Relaxed point defects in MoCaBa2O6 (Fm-3m)

Each is one defect in a periodic cell, named by the atoms that it adds and removes. Nearby atoms may have rearranged, and its site needn't be the most stable one. Unless it was free, the lattice is the bulk crystal's, which may come from another functional.

O in place of one Mo atom (Ba12Ca6Mo5O37, charge -3, atomic moments summing to 0.9 μB), loosely relaxed in r2SCAN+rVV10:
60
Lattice="8.3594 4.1797 -4.1797 4.1797 -8.3594 -4.1797 -4.1797 -4.1797 -8.3594" pbc="T T T"
Ba 6.451 -6.342 -14.703
O 4.222 -6.41 -12.814
O 2.28 -8.324 -12.674
Mo 4.179 -8.352 -12.555
Ca 4.175 -4.193 -12.584
O 6.429 -4.081 -12.579
O 3.913 -1.929 -12.462
O 6.095 -8.341 -12.322
O 8.334 -6.055 -12.321
Ba 1.799 -10.698 -10.677
O 4.048 -7.978 -10.697
O 8.308 -3.937 -10.619
O -0.075 -3.825 -10.634
Ba 6.165 -1.905 -10.567
Ba 6.243 -6.201 -10.478
Ba 2.077 -6.214 -10.435
O 4.307 -4.242 -10.291
Ba 2.162 -2.052 -10.347
O 4.019 0.005 -10.335
O 0.056 -8.519 -10.243
O 8.36 -6.442 -8.708
O 0.039 -6.419 -8.593
Ca 4.15 -8.397 -8.526
O 2.316 -4.187 -8.491
Mo 0.006 -8.295 -8.364
O 10.604 -4.5 -8.403
Ca 8.348 -4.202 -8.355
O 4.168 -2.269 -8.42
O 6.473 -0.136 -8.426
O 1.894 -8.307 -8.32
O 4.214 -6.074 -8.268
O -2.054 -4.251 -8.272
Ca 0.076 -4.163 -8.333
Mo 4.224 -4.173 -8.335
O 6.125 -4.141 -8.262
Ca 4.195 0.011 -8.219
O 0.035 -1.867 -8.092
O 8.536 -1.928 -8.129
O 8.268 0.239 -6.477
O 4.168 -8.574 -6.415
O 4.093 -4.024 -6.44
Ba 6.345 2.147 -6.402
Ba 6.36 -2.093 -6.312
Ba 2.275 -6.424 -6.158
Ba 2.131 -2.085 -6.24
O 0.195 -4.505 -6.081
O 8.535 -4.353 -6.084
Ba 5.933 -6.555 -5.994
O 4.354 -0.327 -6.025
O -0.162 -2.31 -4.576
O 2.269 0.011 -4.348
O 3.993 -6.201 -4.243
Mo 0.042 -4.178 -4.226
Ca 4.167 -4.068 -4.142
O 1.896 -3.941 -4.067
Mo 4.185 0.064 -4.144
O 7.85 3.669 -4.146
O 6.103 0.002 -4.035
O 4.14 -1.834 -3.822
Ba 1.977 -1.907 -1.966

Ba in place of one O atom (Ba13Ca6Mo6O35, charge +2, atomic moments summing to 1.8 μB), loosely relaxed in r2SCAN+rVV10:
60
Lattice="8.3594 4.1797 -4.1797 4.1797 -8.3594 -4.1797 -4.1797 -4.1797 -8.3594" pbc="T T T"
Ba 6.101 -6.125 -14.528
O 6.098 -8.524 -12.557
O 6.425 -3.659 -12.563
O 0.584 -10.776 -12.535
Mo 4.178 -8.329 -12.519
O 2.295 -8.171 -12.504
O 4.351 -6.395 -12.497
O 8.05 -6.01 -12.534
Ca 4.174 -4.078 -12.516
O 3.804 -1.814 -12.542
O 4.369 -0.085 -10.727
O 4.225 -8.339 -10.608
O -0.236 -4.322 -10.55
O 8.297 -4.139 -10.621
Ba 2.103 -6.32 -10.489
Ba 2.123 -10.388 -10.358
Ba 6.235 -6.322 -10.435
Ba 2.175 -2.103 -10.401
O -0.049 -8.385 -10.284
O 4.217 -4.135 -10.207
Ba 6.249 -2.336 -9.877
Mo -0.027 -8.311 -8.357
O 0.273 -6.369 -8.438
O 3.989 -6.127 -8.382
Ba -2.021 -5.255 -8.449
Ca 0.366 -3.986 -8.393
Mo 12.101 -4.031 -8.366
O 10.423 -3.566 -8.377
O -0.199 -1.901 -8.357
Mo 8.255 -0.07 -8.448
Ca 4.151 0.031 -8.406
O 1.871 -8.499 -8.316
Ca 4.173 -8.387 -8.297
O 6.143 -4.412 -8.339
Mo 4.235 -4.265 -8.281
Ca 8.34 -4.258 -8.314
O 8.208 -1.945 -8.257
O 6.345 0.128 -8.315
O 8.556 -6.483 -8.217
O 2.379 -3.947 -8.25
O 4.367 -2.292 -8.174
O 8.364 0.05 -6.457
Ba 1.959 -6.155 -6.393
O 4.307 -4.343 -6.419
Ba 6.352 -6.257 -6.333
O -0.342 -4.374 -6.296
Ba 2.179 -1.985 -6.307
Ba 6.259 1.986 -6.336
O 8.381 -4.134 -6.069
Ba 6.269 -2.05 -6.145
O 4.203 0.09 -6.062
O 4.423 -8.445 -5.995
O 1.943 -4.367 -4.411
O 0.07 -2.319 -4.403
O 4.158 -1.957 -4.299
Ca 4.249 -4.363 -4.208
Mo 4.191 -0.014 -4.161
O 2.27 0.059 -4.236
O 6.086 -0.141 -4.023
Ba 2.107 -2.437 -2.782

Ba in place of one O atom (Ba13Ca6Mo6O35, charge +4), loosely relaxed in r2SCAN+rVV10:
60
Lattice="8.3594 4.1797 -4.1797 4.1797 -8.3594 -4.1797 -4.1797 -4.1797 -8.3594" pbc="T T T"
Ba 6.1 -6.13 -14.506
O 6.421 -3.677 -12.585
O 6.097 -8.495 -12.549
Mo 4.178 -8.318 -12.521
O 2.287 -8.21 -12.526
O 4.315 -6.393 -12.525
O 8.079 -6.021 -12.537
Ca 4.165 -4.091 -12.513
O 3.779 -1.773 -12.545
O 4.359 -0.077 -10.763
O 4.209 -8.325 -10.614
O 8.287 -4.147 -10.632
Ba 2.105 -6.305 -10.487
O -0.237 -4.311 -10.542
Ba 2.145 -10.337 -10.368
Ba 6.234 -6.318 -10.434
Ba 2.124 -2.117 -10.376
O -0.056 -8.391 -10.282
O 4.25 -4.148 -10.207
Ba 6.245 -2.375 -9.875
Mo 8.256 -0.065 -8.451
Mo -0.014 -8.331 -8.361
O 0.286 -6.378 -8.427
O 4.012 -6.132 -8.373
Ba -1.961 -5.322 -8.423
Ca 0.382 -3.968 -8.371
Mo 12.164 -4.041 -8.362
O 10.475 -3.605 -8.375
Ca 4.148 0.02 -8.393
O 6.391 0.127 -8.357
O 1.873 -8.511 -8.308
Ca 4.177 -8.383 -8.323
O 6.142 -4.39 -8.288
Mo 4.234 -4.275 -8.279
Ca 8.349 -4.247 -8.313
O 2.393 -3.958 -8.292
O -0.19 -1.898 -8.332
O 8.531 -6.478 -8.229
O 4.361 -2.29 -8.178
O 8.205 -1.935 -8.245
O 8.357 0.096 -6.528
Ba 1.976 -6.176 -6.413
O 4.245 -4.349 -6.413
Ba 6.371 -6.229 -6.329
Ba 2.2 -1.972 -6.333
Ba 6.198 1.996 -6.341
O -0.322 -4.401 -6.231
O 8.41 -4.166 -6.067
Ba 6.253 -2.082 -6.14
O 4.227 0.085 -6.061
O 4.393 -8.434 -5.955
O 1.855 -4.367 -4.403
O 0.083 -2.326 -4.411
O 4.168 -1.955 -4.291
O 4.681 -6.601 -4.173
Ca 4.235 -4.314 -4.206
O 2.277 0.043 -4.229
Mo 4.195 -0.005 -4.16
O 6.08 -0.111 -4.008
Ba 2.124 -2.388 -2.799

Ba in place of one O atom (Ba13Ca6Mo6O35, charge +3, atomic moments summing to 0.9 μB), loosely relaxed in r2SCAN+rVV10:
60
Lattice="8.3594 4.1797 -4.1797 4.1797 -8.3594 -4.1797 -4.1797 -4.1797 -8.3594" pbc="T T T"
Ba 6.11 -6.14 -14.503
O 6.419 -3.669 -12.58
O 6.105 -8.496 -12.539
Mo 4.18 -8.329 -12.517
O 2.292 -8.194 -12.52
O 4.329 -6.395 -12.516
O 8.068 -6.011 -12.536
Ca 4.171 -4.081 -12.515
O 3.797 -1.816 -12.544
O 4.379 -0.084 -10.727
O 4.212 -8.327 -10.608
O -0.234 -4.314 -10.557
O 8.28 -4.143 -10.624
Ba 2.102 -6.314 -10.488
Ba 2.126 -10.351 -10.367
Ba 6.234 -6.328 -10.436
Ba 2.169 -2.098 -10.396
O -0.052 -8.38 -10.283
O 4.245 -4.157 -10.207
Ba 6.244 -2.366 -9.899
Mo -0.031 -8.311 -8.355
O 0.259 -6.363 -8.424
O 4.01 -6.133 -8.373
Ba -2.037 -5.265 -8.417
Ca 0.36 -3.993 -8.389
Mo 12.096 -4.03 -8.363
O 10.419 -3.556 -8.381
Mo 8.26 -0.066 -8.448
Ca 4.159 0.028 -8.414
O 1.868 -8.483 -8.309
Ca 4.181 -8.389 -8.299
O 6.136 -4.388 -8.292
Mo 4.227 -4.272 -8.281
Ca 8.337 -4.255 -8.306
O 2.374 -3.963 -8.296
O -0.182 -1.904 -8.332
O 8.183 -1.938 -8.256
O 6.396 0.128 -8.333
O 8.545 -6.481 -8.242
O 4.36 -2.291 -8.185
O 8.371 0.074 -6.521
Ba 1.977 -6.181 -6.416
O 4.239 -4.337 -6.414
Ba 6.348 -6.254 -6.323
Ba 2.196 -1.975 -6.331
Ba 6.241 2.012 -6.329
O -0.307 -4.385 -6.226
O 8.407 -4.16 -6.063
Ba 6.251 -2.083 -6.138
O 4.239 0.081 -6.07
O 4.426 -8.443 -5.988
O 1.864 -4.368 -4.394
O 0.091 -2.326 -4.393
O 4.164 -1.965 -4.302
O 2.282 0.04 -4.255
O 4.75 -6.59 -4.168
Ca 4.244 -4.361 -4.205
Mo 4.201 -0.009 -4.169
O 6.087 -0.135 -4.016
Ba 2.141 -2.394 -2.779

Ca in place of one O atom (Ba12Ca7Mo6O35, charge +2, atomic moments summing to 1.7 μB), loosely relaxed in r2SCAN+rVV10:
60
Lattice="8.3594 4.1797 -4.1797 4.1797 -8.3594 -4.1797 -4.1797 -4.1797 -8.3594" pbc="T T T"
Ba 6.135 -6.106 -14.61
O 8.204 -6.061 -12.664
O 6.098 -8.486 -12.636
O 4.292 -6.429 -12.572
Mo 4.175 -8.326 -12.535
O 2.275 -8.196 -12.499
Ca 4.09 -4.19 -12.514
Mo 8.322 -4.152 -12.525
O 6.333 -3.969 -12.52
O 3.789 -1.945 -12.452
O 5.009 -0.123 -10.907
O -0.099 -4.216 -10.657
O 4.235 -8.297 -10.607
O 8.317 -4.163 -10.606
Ba 6.259 -6.256 -10.502
Ba 2.135 -10.271 -10.364
Ba 2.044 -6.285 -10.413
Ba 2.036 -2.173 -10.446
O -0.015 -8.261 -10.278
O 4.163 -4.255 -10.214
Ba 6.375 -2.29 -9.848
Ca 4.175 0.027 -8.454
Ca -2.361 -5.958 -8.401
Ca 0.067 -4.093 -8.376
O 4.216 -2.272 -8.361
Mo 8.303 0.027 -8.373
O 1.901 -8.339 -8.262
Ca 4.187 -8.333 -8.303
O 8.471 -6.439 -8.347
O -0.115 -6.315 -8.329
O 6.079 -4.327 -8.303
Mo 4.139 -4.231 -8.313
Ca 8.379 -4.209 -8.313
O 2.222 -4.107 -8.325
Mo 12.417 -4.075 -8.303
O 10.577 -3.96 -8.342
O -0.198 -1.905 -8.299
O 6.405 0.054 -8.268
O 4.036 -6.113 -8.213
O 8.304 -1.922 -8.235
O 8.426 0.107 -6.462
O 4.178 -4.133 -6.439
Ba 2.111 -2.02 -6.382
Ba 1.933 -6.161 -6.296
Ba 6.306 -6.186 -6.316
Ba 6.238 2.038 -6.27
Ba 6.23 -2.081 -6.187
O 4.183 0.117 -6.164
O -0.164 -4.251 -6.106
O 8.324 -4.213 -6.073
O 4.129 -1.906 -4.373
O 1.905 -4.253 -4.322
O 0.017 -2.223 -4.251
Mo 4.174 0.043 -4.25
O 2.261 0.064 -4.268
O 4.379 -6.398 -4.182
Ca 4.216 -4.202 -4.212
O 6.052 -0.136 -4.172
Ba 2.235 -2.241 -2.752
O 0.761 -0.196 -1.591

Ca in place of one O atom (Ba12Ca7Mo6O35, charge +4), loosely relaxed in r2SCAN+rVV10:
60
Lattice="8.3594 4.1797 -4.1797 4.1797 -8.3594 -4.1797 -4.1797 -4.1797 -8.3594" pbc="T T T"
Mo 8.291 -8.305 -16.605
Ba 6.106 -6.207 -14.615
O 6.411 -4.21 -12.947
O 2.257 -8.416 -12.723
O 4.084 -6.422 -12.668
O 4.205 -1.822 -12.73
Mo 4.168 -8.342 -12.6
Ca 4.134 -4.173 -12.552
O 6.046 -8.233 -12.452
O 8.287 -6.045 -12.229
Ca 6.443 -2.218 -12.189
O 7.905 -3.688 -10.835
O 4.011 -8.28 -10.667
O -0.04 -4.002 -10.69
Ba 2.078 -6.234 -10.555
O 4.062 0.171 -10.649
Ba 2.251 -10.457 -10.515
Ba 6.167 -6.175 -10.459
Ba 2.033 -2.159 -10.406
O 0.212 -8.675 -10.294
O 4.299 -4.084 -10.239
Ba 6.102 -2.01 -9.546
O 0.051 -6.448 -8.835
O 10.703 -4.205 -8.782
O 8.296 -6.404 -8.576
O -2.374 -4.207 -8.631
Ca 4.146 -8.318 -8.486
O 2.201 -4.251 -8.484
Ca 8.364 -4.163 -8.451
Mo 0.087 -8.448 -8.446
Ca -0.025 -4.14 -8.446
O 4.152 -6.098 -8.289
Mo 4.072 -4.228 -8.3
O 3.958 -2.234 -8.306
O 0.048 -1.903 -8.311
Ca 4.074 0.081 -8.3
O 6.389 0.175 -8.331
O 6.04 -4.136 -8.172
O 8.32 -1.885 -8.224
O 1.899 -8.376 -8.074
O 8.294 0.1 -6.485
Ba 6.366 -6.182 -6.359
O 3.993 -4.11 -6.446
Ba 1.893 -6.163 -6.339
Ba 2.095 -2.029 -6.331
Ba 6.238 1.949 -6.265
O 8.504 -4.263 -6.151
O -0.182 -4.326 -6.115
Ba 6.179 -2.103 -6.107
O 4.186 -0.097 -6.096
O 4.18 -6.573 -4.666
O 0.038 -2.22 -4.28
Ca 4.188 -4.277 -4.219
O 1.882 -4.195 -4.236
Mo -0.02 -4.133 -4.173
O 2.217 -0.002 -4.183
Mo 4.154 0.062 -4.218
O 6.069 0.068 -4.155
O 4.202 -1.92 -4.127
Ba 2.163 -2.127 -2.536

Ca in place of one O atom (Ba12Ca7Mo6O35, charge +3, atomic moments summing to 0.9 μB), loosely relaxed in r2SCAN+rVV10:
60
Lattice="8.3594 4.1797 -4.1797 4.1797 -8.3594 -4.1797 -4.1797 -4.1797 -8.3594" pbc="T T T"
Mo 8.311 -8.319 -16.55
Ba 6.115 -6.225 -14.643
O 6.406 -4.22 -12.943
O 4.204 -1.868 -12.789
O 2.259 -8.407 -12.707
O 4.086 -6.423 -12.665
Mo 4.171 -8.344 -12.603
Ca 4.135 -4.171 -12.564
O 6.048 -8.222 -12.441
O 8.292 -6.038 -12.218
Ca 6.413 -2.189 -12.199
O 7.906 -3.68 -10.832
O 4.014 -8.272 -10.663
O -0.028 -3.998 -10.689
Ba 2.074 -6.234 -10.56
O 4.074 0.172 -10.587
Ba 2.234 -10.473 -10.541
Ba 6.168 -6.174 -10.463
Ba 2.056 -2.14 -10.444
O 0.194 -8.674 -10.298
O 4.298 -4.09 -10.249
Ba 6.093 -2.011 -9.544
O 0.048 -6.448 -8.835
O 10.663 -4.203 -8.769
O -2.323 -4.19 -8.654
O 8.285 -6.411 -8.575
Ca 4.139 -8.322 -8.477
O 2.207 -4.255 -8.49
Ca 8.377 -4.163 -8.459
Mo 0.071 -8.437 -8.447
Ca -0.018 -4.139 -8.443
O 4.155 -6.101 -8.29
Mo 4.074 -4.221 -8.302
O 3.955 -2.218 -8.308
O 0.067 -1.897 -8.304
Ca 4.08 0.088 -8.282
O 6.386 0.177 -8.33
O 6.045 -4.138 -8.178
O 8.307 -1.887 -8.224
O 1.897 -8.381 -8.099
O 4.003 -4.087 -6.453
O 8.297 0.09 -6.493
Ba 1.92 -6.182 -6.316
Ba 6.346 -6.195 -6.334
Ba 2.089 -2.034 -6.324
Ba 6.252 1.974 -6.244
O -0.182 -4.335 -6.116
O 8.503 -4.267 -6.148
Ba 6.185 -2.105 -6.105
O 4.18 -0.109 -6.086
O 4.164 -6.542 -4.678
O 0.031 -2.218 -4.284
Ca 4.182 -4.292 -4.226
O 1.88 -4.185 -4.241
Mo -0.021 -4.136 -4.178
O 2.21 -0.005 -4.177
Mo 4.154 0.058 -4.212
O 6.069 0.053 -4.157
O 4.199 -1.927 -4.123
Ba 2.157 -2.124 -2.543

Ca in place of one Mo atom (Ba12Ca7Mo5O36, charge -4), loosely relaxed in r2SCAN+rVV10:
60
Lattice="8.3594 4.1797 -4.1797 4.1797 -8.3594 -4.1797 -4.1797 -4.1797 -8.3594" pbc="T T T"
Ba 6.386 -6.328 -14.75
O 6.072 -8.232 -12.808
Mo 4.171 -8.392 -12.568
O 8.405 -6.084 -12.57
Ca 4.189 -4.271 -12.555
O 4.25 -2.181 -12.626
O 4.056 -6.479 -12.476
O 6.469 -4.267 -12.28
O 2.286 -8.429 -12.215
O 4.506 -8.373 -10.659
O 0.359 -4.188 -10.651
O 8.619 -4.216 -10.645
Ba 6.212 -2.023 -10.576
Ba 1.975 -10.574 -10.525
Ba 6.268 -6.26 -10.475
Ba 2.219 -1.973 -10.527
Ba 2.105 -6.296 -10.447
O 4.528 -0.094 -10.353
O -0.298 -8.222 -10.251
O 3.877 -4.167 -10.259
O 1.893 -8.356 -8.717
O -1.981 -4.117 -8.7
O 6.044 -4.073 -8.681
Mo 0.015 -8.358 -8.371
Ca 4.172 -8.378 -8.443
O 8.205 -6.446 -8.357
O 4.282 -6.091 -8.445
Mo 4.18 -4.179 -8.358
Ca 8.258 -4.171 -8.371
O 0.154 -1.912 -8.358
O 8.342 -1.909 -8.432
O 0.024 -6.447 -8.288
Ca 0.103 -4.186 -8.346
O 4.082 -2.265 -8.274
Ca 4.187 0.021 -8.273
Mo 8.347 0.002 -8.344
O 2.317 -4.282 -8.034
O 10.342 -4.242 -8.015
O 6.467 -0.006 -8.001
O 4.484 -4.188 -6.457
O 8.659 -0.137 -6.466
O 3.839 -8.262 -6.364
Ba 6.256 -2.063 -6.266
Ba 6.137 -6.384 -6.183
Ba 2.096 -2.093 -6.248
Ba 6.395 2.221 -6.195
Ba 2.156 -6.341 -6.148
O 8.001 -4.169 -6.066
O -0.255 -4.144 -6.07
O 3.857 0.019 -6.057
O 6.075 0.073 -4.5
O 1.892 -4.087 -4.437
Ca 4.174 -4.086 -4.161
O -0.047 -2.273 -4.151
O 4.305 -1.878 -4.239
O 4.102 -6.176 -4.092
Mo 4.19 0.035 -4.149
O 2.289 -0.127 -3.909
Ba 1.97 -2.033 -1.961
Ca 0.001 0.002 0.001

Ca in place of one Mo atom (Ba12Ca7Mo5O36, charge -3, atomic moments summing to 0.9 μB), loosely relaxed in r2SCAN+rVV10:
60
Lattice="8.3594 4.1797 -4.1797 4.1797 -8.3594 -4.1797 -4.1797 -4.1797 -8.3594" pbc="T T T"
Ba 6.353 -6.308 -14.718
O 6.067 -8.243 -12.805
Mo 4.166 -8.394 -12.568
O 8.407 -6.09 -12.574
O 4.27 -2.163 -12.613
O 4.061 -6.476 -12.481
Ca 4.184 -4.267 -12.547
O 6.468 -4.263 -12.293
O 2.28 -8.438 -12.215
O 4.491 -8.377 -10.658
O 0.36 -4.189 -10.65
O 8.612 -4.222 -10.643
Ba 6.243 -2.036 -10.557
Ba 1.991 -10.562 -10.504
Ba 6.274 -6.263 -10.471
Ba 2.192 -1.982 -10.506
Ba 2.103 -6.3 -10.438
O 4.51 -0.111 -10.371
O -0.272 -8.25 -10.258
O 3.877 -4.159 -10.259
O 1.903 -8.363 -8.685
O -1.999 -4.144 -8.714
O 6.049 -4.065 -8.676
Mo 0.014 -8.363 -8.368
Ca 4.185 -8.372 -8.442
O 4.292 -6.089 -8.446
Ca -4.179 -4.179 -8.358
Ca 0.096 -4.189 -8.351
Mo 4.181 -4.179 -8.358
Ca 8.266 -4.169 -8.365
O 0.141 -1.918 -8.369
O 8.342 -1.903 -8.424
O 0.021 -6.455 -8.293
O 8.219 -6.439 -8.347
O 4.07 -2.267 -8.272
Ca 4.176 0.015 -8.275
Mo 8.347 0.006 -8.349
O 2.312 -4.29 -8.041
O 10.361 -4.213 -8.003
O 6.459 0.004 -8.032
O 4.484 -4.198 -6.457
O 8.634 -0.109 -6.459
O 3.854 -8.245 -6.345
Ba 6.258 -2.058 -6.277
Ba 6.168 -6.373 -6.211
Ba 2.119 -6.32 -6.162
Ba 2.088 -2.093 -6.246
Ba 6.369 2.205 -6.213
O 8.001 -4.167 -6.067
O -0.251 -4.136 -6.074
O 3.871 0.02 -6.059
O 6.081 0.081 -4.501
O 1.894 -4.092 -4.423
Ca 4.178 -4.09 -4.17
O 4.301 -1.881 -4.235
O 4.088 -6.195 -4.106
O -0.048 -2.267 -4.142
Mo 4.195 0.036 -4.149
O 2.294 -0.116 -3.911
Ba 2.009 -2.052 -1.995

Mo in place of one O atom (Ba12Ca6Mo7O35, charge +2), loosely relaxed in r2SCAN+rVV10:
60
Lattice="8.3594 4.1797 -4.1797 4.1797 -8.3594 -4.1797 -4.1797 -4.1797 -8.3594" pbc="T T T"
Ba 6.15 -6.235 -14.566
Mo 4.178 -8.317 -12.574
O 6.122 -8.145 -12.646
O 4.07 -6.396 -12.554
O 8.493 -5.985 -12.557
O 2.258 -8.444 -12.506
Ca 4.168 -4.121 -12.544
Mo 8.23 -4.111 -12.54
O 6.375 -4.387 -12.381
O 4.363 -1.818 -12.296
O 4.238 -8.33 -10.657
O 0.083 -4.192 -10.693
O 4.472 0.209 -10.702
Ba 2.102 -6.204 -10.572
O 8.418 -4.133 -10.623
Ba 6.228 -6.361 -10.485
Ba 2.173 -2.007 -10.497
Ba 2.11 -10.211 -10.324
O -0.216 -8.275 -10.291
O 4.051 -4.14 -10.225
Ba 6.258 -2.701 -9.943
O 1.765 -7.951 -8.497
O 4.218 -6.103 -8.511
Ca 0.059 -4.004 -8.493
Ca 4.114 -8.314 -8.408
O 8.337 -6.437 -8.406
O -2.351 -3.206 -8.396
O 8.387 -1.9 -8.384
O 0.264 -1.824 -8.43
Ca 4.195 0.017 -8.442
Mo 8.258 0.011 -8.396
O -0.685 -6.265 -8.252
Mo 4.045 -4.278 -8.276
Ca 8.443 -4.203 -8.325
O 10.646 -4.182 -8.328
O 4.115 -2.337 -8.263
O 2.189 -4.325 -8.208
O 6.087 -4.272 -8.234
O 6.404 -0.085 -8.108
Mo -2.258 -4.935 -7.455
Ba 6.354 -6.174 -6.464
O 8.502 0.076 -6.498
O 4.155 -4.388 -6.403
Ba 1.877 -6.252 -6.314
Ba 2.075 -1.992 -6.286
Ba 6.148 2.077 -6.312
O 4.114 -7.977 -6.201
O -0.567 -4.196 -6.203
Ba 6.25 -2.091 -6.22
O 8.314 -4.104 -6.114
O 4.078 0.034 -6.149
O 1.829 -4.12 -4.49
Mo 4.203 -8.293 -4.382
O 4.232 -1.922 -4.264
O 6.094 0.086 -4.33
Ca 4.143 -4.14 -4.195
O -0.118 -2.239 -4.232
O 2.254 -0.043 -4.156
Mo 4.174 0.021 -4.249
Ba 2.084 -2.116 -2.28

Mo in place of one O atom (Ba12Ca6Mo7O35, charge +4, atomic moments summing to 1.8 μB), loosely relaxed in r2SCAN+rVV10:
60
Lattice="8.3594 4.1797 -4.1797 4.1797 -8.3594 -4.1797 -4.1797 -4.1797 -8.3594" pbc="T T T"
Ba 6.113 -6.186 -14.622
O 4.134 -1.984 -12.896
O 6.11 -8.467 -12.694
O 8.231 -6.035 -12.705
Mo 4.195 -8.344 -12.556
Mo 8.29 -4.22 -12.557
O 6.33 -3.877 -12.613
O 2.277 -8.254 -12.488
Ca 4.115 -4.23 -12.507
O 4.288 -6.446 -12.446
O 0.15 -10.662 -12.231
Mo 5.972 -1.777 -12.244
O 5.191 -0.369 -11.061
O -0.026 -4.249 -10.674
O 8.276 -4.203 -10.665
O 4.258 -8.455 -10.647
Ba 2.065 -6.242 -10.511
Ba 2.227 -10.369 -10.405
Ba 6.215 -6.293 -10.404
Ba 2.05 -2.212 -10.415
O -0.057 -8.088 -10.228
O 4.193 -4.019 -10.216
Ba 6.427 -2.322 -9.613
O 4.061 -6.106 -8.545
Ca 4.128 -8.312 -8.397
Ca 0.027 -4.072 -8.393
O -0.154 -1.904 -8.448
Ca 4.179 -0.031 -8.401
O 1.767 -8.115 -8.345
O 8.445 -6.438 -8.314
Mo 4.129 -4.258 -8.311
O 2.215 -4.18 -8.323
Ca 8.471 -4.235 -8.321
O 8.548 -1.915 -8.346
O 6.446 -0.019 -8.283
O -0.471 -6.22 -8.176
O 6.088 -4.372 -8.242
O 4.212 -2.307 -8.172
O 10.752 -4.309 -8.07
O 8.375 -0.055 -6.453
Ba 6.363 -6.169 -6.359
O 4.128 -4.4 -6.423
Ba 1.956 -6.124 -6.331
Ba 2.117 -2.056 -6.342
Ba 6.24 1.961 -6.284
O 4.137 0.155 -6.161
O 4.251 -8.038 -6.108
O -0.072 -4.107 -6.072
O 8.302 -4.075 -6.097
Ba 6.246 -2.1 -6.135
O 4.138 -1.893 -4.362
Mo 4.153 -8.248 -4.329
Ca 4.21 -4.195 -4.177
Mo 0.015 -4.134 -4.161
O 1.924 -4.109 -4.24
Mo 4.164 0.033 -4.244
O 6.072 -0.043 -4.237
O 2.244 0.082 -4.223
O -0.071 -2.222 -4.099
Ba 2.145 -2.077 -2.596

Mo in place of one O atom (Ba12Ca6Mo7O35, charge +6), loosely relaxed in r2SCAN+rVV10:
60
Lattice="8.3594 4.1797 -4.1797 4.1797 -8.3594 -4.1797 -4.1797 -4.1797 -8.3594" pbc="T T T"
Ba 6.36 -6.18 -14.593
O 5.974 -8.684 -12.656
Mo 4.16 -8.135 -12.565
O 4.379 -6.362 -12.628
O 8.296 -6.079 -12.567
Ca 4.151 -4.104 -12.509
O 6.39 -4.099 -12.465
Mo 8.244 -4.127 -12.456
O 2.314 -8.198 -12.375
O 4.296 -8.447 -10.7
O 0.13 -4.216 -10.704
O 4.55 -0.118 -10.733
O 8.334 -4.217 -10.579
Ba 2.092 -6.205 -10.469
Ba 6.277 -6.291 -10.399
Ba 1.997 -2.187 -10.393
O -0.068 -8.365 -10.251
O 4.032 -4.141 -10.273
Ba 6.25 -2.4 -10.246
Ba 2.117 -9.815 -9.998
O -2.456 -5.072 -8.56
Ca 0.209 -4.334 -8.561
Mo 12.28 -4.226 -8.572
O 8.332 -1.875 -8.464
Ca 4.24 -8.355 -8.37
O 8.376 -6.456 -8.411
O 4.084 -6.114 -8.43
O 6.079 -4.286 -8.41
O -1.107 -2.447 -8.352
Ca 4.132 -0.038 -8.437
O 0.035 -6.461 -8.35
Mo 4.165 -4.203 -8.327
Ca 8.321 -4.174 -8.29
O 4.252 -2.308 -8.328
O 1.898 -8.27 -8.213
O 2.258 -4.081 -8.167
Mo 8.31 -0.006 -8.18
O 10.587 -4.299 -8.056
O 6.452 0.008 -8.147
Mo -2.176 -3.62 -7.483
Ba 6.263 -6.249 -6.564
Ba 2 -6.22 -6.375
O 4.275 -4.3 -6.445
O -0.871 -4.217 -6.383
O 8.568 0.053 -6.408
Ba 5.99 2.028 -6.364
Ba 6.135 -2.108 -6.279
Ba 2.157 -2.065 -6.247
O 4.065 -0.004 -6.162
O 4.012 -8.76 -6.122
O 8.2 -4.4 -6.003
O 1.838 -4.261 -4.452
O 0.037 -2.353 -4.373
O 6.122 0.043 -4.364
O 4.226 -1.936 -4.268
Mo 4.204 -0.006 -4.271
Ca 4.207 -4.241 -4.213
O 4.57 -6.639 -4.104
O 2.289 -0.015 -4.12
Ba 2.276 -2.196 -2.366

Mo in place of one O atom (Ba12Ca6Mo7O35, charge +8), loosely relaxed in r2SCAN+rVV10:
60
Lattice="8.3594 4.1797 -4.1797 4.1797 -8.3594 -4.1797 -4.1797 -4.1797 -8.3594" pbc="T T T"
Ba 6.02 -6.283 -14.574
O 6.211 -4.11 -12.808
O 8.348 -6.065 -12.731
Ca 3.868 -4.557 -12.713
O 6.115 -8.461 -12.621
Mo 4.205 -8.467 -12.511
O 2.279 -8.398 -12.527
O 4.219 -6.57 -12.396
O -0.007 -10.656 -12.064
Mo 5.529 -2.609 -12.079
O 4.783 -0.622 -11.129
O 8.047 -3.912 -10.844
O 4.611 -3.451 -10.768
O -0.065 -4.18 -10.659
O 4.214 -8.511 -10.603
Ba 2.139 -6.252 -10.538
Ba 6.261 -6.338 -10.46
Ba 2.363 -10.473 -10.404
Ba 2.002 -2.182 -10.414
O -0.019 -7.802 -10.037
Ba 6.551 -1.959 -9.534
O 4.194 -5.965 -8.803
O 2.337 -4.236 -8.51
Mo 0.125 -8.492 -8.378
O 8.403 -6.402 -8.442
O 10.666 -4.269 -8.427
Ca 0.114 -4.176 -8.371
Ca 8.364 -4.196 -8.357
O -0.083 -2.01 -8.39
Ca 4.184 -0.063 -8.407
Ca 4.21 -8.203 -8.337
O 6.063 -4.236 -8.29
O 8.622 -1.896 -8.288
O 6.49 0.193 -8.337
O 1.879 -8.208 -8.199
O 4.184 -2.366 -8.241
O -1.339 -5.836 -8.053
Mo 4.19 -4.234 -8.119
O 8.28 -0.098 -6.472
Ba 6.512 -6.174 -6.346
O 4.126 -4.479 -6.349
Ba 2.119 -1.989 -6.276
Ba 6.21 1.9 -6.3
Ba 1.948 -6.094 -6.165
O 4.203 0.062 -6.168
O 8.371 -4.177 -6.089
Ba 6.201 -2.196 -6.12
O 0.064 -4.154 -6.029
O 4.619 -8.088 -5.898
O 8.444 2.097 -4.825
O 4.2 -1.879 -4.317
O 2.261 0.107 -4.257
Mo 4.156 0.058 -4.253
Mo 4.04 -8.158 -4.22
O 1.991 -4.069 -4.115
Mo 0.133 -4 -4.1
O 0.053 -2.147 -4.075
O 6.041 0.072 -4.115
Ca 4.24 -4.149 -4.027
Ba 2.228 -1.898 -2.501
